Relaxed point defects in TaPd5Au2 (I4/mmm)

Each is one defect in a periodic cell, named by the atoms that it adds and removes. Nearby atoms may have rearranged, and its site needn't be the most stable one. Unless it was free, the lattice is the bulk crystal's, which may come from another functional.

One interstitial C atom (Au18CPd45Ta9), relaxed in r2SCAN with the lattice free:
73
Lattice="-5.9856 -5.9925 7.9599 5.9856 -5.9925 7.9599 -23.9426 0 15.9198" pbc="T T T"
Au -1.994 -1.967 3.939
Pd -1.994 -3.994 6.092
Pd 1.988 -3.994 6.091
Pd -3.984 -1.995 6.095
Ta -1.994 -5.985 7.956
Pd -3.981 -3.994 7.956
Pd -0.006 -3.994 7.956
Pd -7.979 -5.97 9.836
Pd -3.984 -5.993 9.818
Pd -0.004 -5.993 9.818
Pd -9.983 -3.994 9.822
Pd -5.976 -3.994 9.822
Pd -11.975 -1.995 9.818
Au -11.968 -3.994 11.848
Au -3.99 -7.993 11.875
Au 0.003 -7.993 11.875
Au -7.979 -3.994 11.864
Au -9.976 -5.987 11.998
Au -5.983 -5.987 11.998
Au -1.994 -6.021 11.974
Au -13.965 -1.967 11.974
Pd -13.965 -3.994 13.865
Pd -1.994 -8.01 14.036
Pd -11.951 -6.008 14.026
Pd -7.979 -5.994 14.049
Pd -4.008 -6.008 14.026
Pd -9.959 -3.994 14.025
Pd -15.979 -1.98 14.026
Pd 0.01 -9.986 14.05
Pd -5.989 -7.988 14.055
Pd -1.994 -9.986 15.916
Ta -11.962 -7.988 15.916
Ta -7.979 -7.995 15.916
Ta -3.997 -7.988 15.916
Pd -13.965 -6.109 15.916
Pd -9.966 -5.99 15.916
Pd -5.993 -5.99 15.916
Ta -16.068 -3.994 15.916
C -13.965 -3.994 15.916
Pd -21.937 -1.998 15.916
Pd -17.964 -1.998 15.916
Pd -7.979 -9.986 17.781
Pd -13.965 -8.01 17.796
Pd -9.969 -7.988 17.778
Pd -19.951 -5.994 17.783
Pd -15.979 -6.008 17.807
Pd -11.951 -6.008 17.807
Pd -21.93 -3.994 17.807
Pd -17.971 -3.994 17.807
Pd -23.922 -1.98 17.807
Au -9.976 -9.986 19.808
Au -21.947 -5.987 19.835
Au -17.954 -5.987 19.835
Au -13.965 -6.021 19.858
Au -15.962 -7.993 19.957
Au -11.969 -7.993 19.957
Au -23.94 -3.994 19.985
Au -19.951 -3.994 19.969
Pd -11.986 -9.986 21.985
Pd -17.937 -7.972 21.986
Pd -13.965 -7.987 22.009
Pd -23.946 -5.993 22.015
Pd -19.951 -5.97 21.996
Pd -15.955 -5.993 22.015
Ta -17.848 -9.986 23.876
Ta -13.965 -9.986 23.876
Pd -19.951 -7.872 23.876
Ta -29.919 -5.993 23.876
Ta -21.954 -5.993 23.876
Pd -25.936 -7.987 25.743
Pd -21.965 -7.972 25.766
Pd -19.951 -9.986 25.928
Au -21.947 -9.986 27.945
